Relaxed surfaces of CuGaSe2 (I-42d)

Miller indices refer to the conventional cell with roughly a = 5.6 Å, c = 11.0 Å. A slab's termination, or an adsorbate's site, needn't be the most stable one. Unless it was free, the lattice is the bulk crystal's, which may come from another functional.

A (110) slab (6 Cu, 6 Ga and 12 Se atoms), relaxed in r2SCAN+rVV10:
24
Lattice="6.7899 0 0 -2.1999 6.4237 0 0 0 24.0421" pbc="T T F"
Se 2.311 5.568 6.694
Se -0.009 2.42 7.079
Ga 6.358 0.131 7.655
Cu 2.049 3.481 7.667
Cu 1.493 6.28 8.811
Se 3.482 2.302 9.106
Ga -1.063 3.239 9.073
Se -0.925 5.654 9.058
Se 2.382 5.562 10.96
Cu -2.153 6.42 10.978
Se 0.037 2.393 11.081
Ga 2.346 3.134 11.082
Se -1.063 5.605 12.961
Ga 1.246 6.346 12.96
Se 3.482 2.35 13.082
Cu -1.053 3.208 13.064
Se 2.382 5.514 14.937
Ga 0.037 0.027 14.969
Se 0.175 2.442 14.984
Cu 2.593 3.068 15.232
Cu 3.149 0.269 16.375
Ga 5.258 3.343 16.387
Se -1.109 5.632 16.963
Se 3.411 2.356 17.348

A (101) slab (6 Cu, 6 Ga and 12 Se atoms), relaxed in r2SCAN+rVV10 with the first 10 atoms held:
24
Lattice="5.5826 0 0 -2.7913 6.1896 0 0 0 28.4864" pbc="T T F"
Se 1.396 5.524 11.451
Cu 2.791 3.672 12.053
Se 1.419 1.81 12.676
Cu 0 6.137 13.298
Se -1.396 4.286 13.9
Ga 0 2.413 14.544
Se 4.163 0.551 15.167
Ga 2.791 4.879 15.79
Se 1.396 3.006 16.434
Cu 2.791 1.154 17.035
Se 1.028 4.227 7.374
Cu 2.721 5.542 8.006
Cu 2.489 2.942 8.653
Se 1.498 0.689 8.941
Ga 0.11 4.922 9.463
Se -1.372 3.105 10.207
Ga 0.005 1.189 10.804
Se -1.38 5.47 17.661
Cu 0.103 3.69 18.356
Se 4.283 1.775 18.804
Ga 2.802 6.012 19.582
Ga 2.409 2.195 20.171
Se 1.322 4.272 20.332
Se 1.412 0.489 21.373

A (102) slab (12 Cu, 12 Ga and 24 Se atoms), relaxed in r2SCAN+rVV10:
48
Lattice="5.5826 0 0 0 15.7081 0 0 0 23.9902" pbc="T T F"
Se 1.345 11.773 6.717
Se 1.324 7.856 6.887
Se 1.448 15.677 6.872
Se 1.381 3.886 7.057
Cu 2.413 5.935 7.62
Cu 2.369 9.852 7.58
Ga 2.387 13.594 7.628
Ga 2.466 1.912 7.755
Ga 0.147 7.896 8.903
Cu 0.324 11.726 8.864
Cu 0.15 15.617 8.911
Se 4.276 9.875 8.999
Se 4.36 1.898 9.14
Ga 0.039 4.029 9.072
Se 4.224 5.949 9.092
Se 4.288 13.671 9.072
Se 1.493 15.657 10.934
Cu 2.85 1.938 11.006
Se 1.477 3.902 11.023
Cu 2.82 5.9 11.031
Se 1.421 7.842 11.011
Ga 2.879 9.769 10.968
Se 1.438 11.756 10.999
Ga 2.904 13.676 11.077
Ga 0.113 0.007 12.913
Se 4.23 1.926 12.991
Ga 0.088 3.914 13.022
Se 4.212 5.841 12.979
Cu 0.029 7.783 12.959
Se 4.268 9.781 12.967
Cu 0.058 11.745 12.984
Se 4.284 13.734 13.057
Se 1.497 0.012 14.918
Se 1.433 7.733 14.898
Ga 2.83 9.654 14.918
Se 1.569 11.785 14.851
Se 1.485 3.808 14.992
Cu 3.116 1.957 15.126
Ga 2.939 5.787 15.088
Cu 2.941 13.774 15.079
Ga 5.257 11.771 16.236
Ga 5.178 0.089 16.362
Cu 5.16 3.831 16.411
Cu 5.205 7.748 16.371
Se 4.173 9.797 16.933
Se 4.115 5.827 17.103
Se 4.239 13.714 17.118
Se 4.136 1.91 17.273

A (001) slab (12 Cu, 12 Ga and 24 Se atoms), relaxed in r2SCAN+rVV10 with the first 20 atoms held:
48
Lattice="7.895 0 0 0 7.895 0 0 0 30.7135" pbc="T T F"
Ga 1.974 1.974 12.595
Cu 5.921 1.974 12.595
Cu 1.974 5.921 12.595
Ga 5.921 5.921 12.595
Se 3.964 1.99 13.976
Se 7.878 1.957 13.976
Se 0.017 5.938 13.976
Se 3.931 5.905 13.976
Cu 0 0 15.357
Ga 3.948 0 15.357
Ga 0 3.948 15.357
Cu 3.948 3.948 15.357
Se 1.957 0.017 16.738
Se 1.99 3.931 16.738
Se 5.905 3.964 16.738
Se 5.938 7.878 16.738
Cu 1.974 1.974 18.119
Ga 5.921 1.974 18.119
Ga 1.974 5.921 18.119
Cu 5.921 5.921 18.119
Ga 6.071 2.993 8.302
Cu 6.044 5.494 8.321
Se 3.802 5.78 8.288
Se 0.357 5.961 8.341
Se 0.262 1.941 8.352
Se 3.985 1.965 8.48
Cu 4.07 7.692 9.702
Ga 3.685 3.982 9.832
Cu 7.75 4.016 9.764
Ga 0.06 7.84 9.781
Se 5.966 0.011 11.201
Se 5.776 3.911 11.241
Se 2.079 7.888 11.181
Se 1.774 3.982 11.265
Se 0.002 2.11 19.427
Se 3.954 1.906 19.451
Se 0.019 5.936 19.566
Se 3.919 5.899 19.577
Ga 0.026 0.168 20.838
Cu 3.885 0.008 20.949
Ga 3.873 3.839 20.915
Cu 7.822 3.93 21.069
Se 5.999 7.613 22.244
Se 1.998 0.669 22.253
Se 1.91 3.168 22.293
Cu 6.129 1.926 22.496
Se 5.746 4.117 22.454
Ga 7.835 5.732 22.998

A (001) slab (6 Cu, 6 Ga and 12 Se atoms), relaxed in r2SCAN+rVV10:
24
Lattice="5.5826 0 0 0 5.5826 0 0 0 30.7135" pbc="T T F"
Se 1.207 3.78 6.778
Cu 0.566 5.141 8.516
Ga 2.349 3.169 8.611
Se 4.199 4.218 9.761
Se 1.364 1.328 9.858
Ga 2.848 0.005 11.241
Cu 5.549 2.804 11.161
Se 4.206 1.443 12.614
Se 1.398 4.153 12.573
Cu 2.788 2.806 13.979
Ga 0.022 5.58 13.972
Se 1.436 1.396 15.357
Se 4.178 4.187 15.357
Ga 0.022 2.794 16.741
Cu 2.788 5.568 16.735
Se 4.206 1.348 18.1
Se 1.398 4.221 18.14
Ga 2.848 2.786 19.472
Cu 5.549 5.57 19.553
Se 1.364 1.463 20.856
Se 4.199 4.156 20.953
Ga 2.349 5.205 22.103
Cu 0.566 3.233 22.198
Se 1.207 4.594 23.936

A (110) slab (10 Cu, 10 Ga and 20 Se atoms), relaxed in r2SCAN+rVV10 with the first 16 atoms held:
40
Lattice="6.7899 0 0 -2.1999 6.4237 0 0 0 31.9372" pbc="T T F"
Ga 3.395 0 13.008
Se 3.428 2.422 13.025
Cu -1.1 3.212 13.008
Se -1.086 5.607 12.991
Ga 0 0 14.982
Se 0.033 2.422 14.965
Cu 2.295 3.212 14.982
Se 2.309 5.607 14.998
Se 3.409 2.395 16.939
Cu 3.395 0 16.955
Ga -1.1 3.212 16.955
Se -1.067 5.634 16.972
Cu 0 0 18.929
Se 0.014 2.395 18.946
Ga 2.295 3.212 18.929
Se 2.328 5.634 18.913
Se 2.256 5.609 6.716
Se -0.064 2.445 7.058
Cu 1.99 3.507 7.645
Ga 6.318 0.161 7.662
Cu 1.453 6.322 8.838
Se 3.434 2.342 9.075
Ga -1.111 3.268 9.054
Se -0.97 5.682 9.075
Cu 0.008 0.006 11.011
Ga 2.289 3.186 11.037
Se 2.33 5.615 10.998
Se -0.002 2.408 11.052
Se 3.43 2.403 20.939
Cu -1.092 3.218 20.926
Se -1.102 5.62 20.885
Ga 1.189 6.398 20.901
Ga -0.011 0.056 22.883
Se 0.129 2.47 22.862
Se 2.334 5.554 22.862
Cu 2.553 3.11 23.099
Cu 3.09 0.295 24.292
Ga 5.218 3.373 24.275
Se -1.164 5.657 24.879
Se 3.356 2.397 25.221
